Relaxed crystal structures

NbVO4 (C2/m), relaxed in r2SCAN+U:
{"group": "C2/m", "cell": {"a": 12.576, "b": 3.825, "c": 6.707, "beta": 107.75}, "sites": [["Nb", "4i", 0.1028, 0, 0.229], ["V", "4i", 0.1998, 0, 0.812], ["O", "4i", 0.0537, 0, 0.8631], ["O", "4i", 0.1398, 0, 0.5104], ["O", "4i", 0.2559, 0, 0.1423], ["O", "4i", 0.3646, 0, 0.7974]]}

Ti3Ta2V4WO20 (Cmmm), relaxed in r2SCAN+U:
{"group": "Cmmm", "cell": {"a": 6.563, "b": 6.551, "c": 15.025}, "sites": [["W", "2a", 0, 0, 0], ["V", "4l", 0, 0.5, 0.0981], ["V", "4k", 0, 0, 0.1997], ["Ta", "4l", 0, 0.5, 0.2959], ["Ti", "4k", 0, 0, 0.4013], ["Ti", "2c", 0.5, 0, 0.5], ["O", "4g", 0.2919, 0, 0], ["O", "8n", 0, 0.1975, 0.0949], ["O", "8o", 0.2996, 0, 0.2022], ["O", "8n", 0, 0.1977, 0.3047], ["O", "8o", 0.3042, 0, 0.402], ["O", "4j", 0, 0.1951, 0.5]]}

Ti3Ta2V4WO20 (Cmm2), relaxed in r2SCAN+U:
{"group": "Cmm2", "cell": {"a": 6.528, "b": 6.582, "c": 15.043}, "sites": [["W", "2a", 0, 0, 0.0015], ["V", "2b", 0, 0.5, 0.0981], ["V", "2a", 0, 0, 0.1983], ["Ta", "2b", 0, 0.5, 0.2986], ["Ti", "2a", 0, 0, 0.3955], ["V", "2b", 0, 0.5, 0.5011], ["Ta", "2a", 0, 0, 0.5975], ["Ti", "2b", 0, 0.5, 0.7051], ["Ti", "2a", 0, 0, 0.7991], ["V", "2b", 0, 0.5, 0.8991], ["O", "4d", 0.2924, 0, -0.0018], ["O", "4e", 0, 0.1987, 0.0929], ["O", "4d", 0.3007, 0, 0.2005], ["O", "4e", 0, 0.1976, 0.3018], ["O", "4d", 0.2989, 0, 0.3983], ["O", "4e", 0, 0.1956, 0.5006], ["O", "4d", 0.3027, 0, 0.6046], ["O", "4e", 0, 0.1957, 0.702], ["O", "4d", 0.3002, 0, 0.7985], ["O", "4e", 0, 0.1926, 0.9021]]}

Ti3Ta2V4WO20 (Cm), relaxed in r2SCAN+U:
{"group": "Cm", "cell": {"a": 12.464, "b": 18.976, "c": 6.602, "beta": 107.41}, "sites": [["Ti", "2a", 0.103, 0, 0.229], ["W", "4b", 0.1017, 0.1984, 0.2345], ["Ta", "4b", 0.104, 0.3998, 0.2366], ["Ti", "2a", 0.8979, 0, 0.7967], ["Ti", "4b", 0.8964, 0.1975, 0.7846], ["Ta", "4b", 0.8983, 0.398, 0.792], ["Ti", "2a", 0.1912, 0, 0.8053], ["V", "4b", 0.1988, 0.2023, 0.8286], ["V", "4b", 0.2062, 0.4003, 0.8247], ["Ti", "2a", 0.8122, 0, 0.2217], ["V", "4b", 0.8017, 0.2009, 0.2139], ["V", "4b", 0.7995, 0.4019, 0.2063], ["O", "2a", 0.0574, 0, 0.8797], ["O", "4b", 0.0572, 0.2006, 0.8896], ["O", "4b", 0.0575, 0.3998, 0.8816], ["O", "2a", 0.947, 0, 0.1507], ["O", "4b", 0.9515, 0.2002, 0.165], ["O", "4b", 0.9457, 0.4015, 0.1483], ["O", "2a", 0.1387, 0, 0.5189], ["O", "4b", 0.1409, 0.2015, 0.5144], ["O", "4b", 0.1415, 0.3996, 0.5232], ["O", "2a", 0.8645, 0, 0.5029], ["O", "4b", 0.861, 0.2015, 0.5069], ["O", "4b", 0.8616, 0.4015, 0.5031], ["O", "2a", 0.2523, 0, 0.1521], ["O", "4b", 0.2551, 0.1988, 0.1624], ["O", "4b", 0.2621, 0.4007, 0.1682], ["O", "2a", 0.749, 0, 0.8769], ["O", "4b", 0.7477, 0.1994, 0.8773], ["O", "4b", 0.7392, 0.4006, 0.8612], ["O", "2a", 0.3615, 0, 0.8163], ["O", "4b", 0.3655, 0.2, 0.8156], ["O", "4b", 0.3703, 0.4006, 0.8101], ["O", "2a", 0.6389, 0, 0.2141], ["O", "4b", 0.6332, 0.2021, 0.214], ["O", "4b", 0.6306, 0.3988, 0.2186]]}
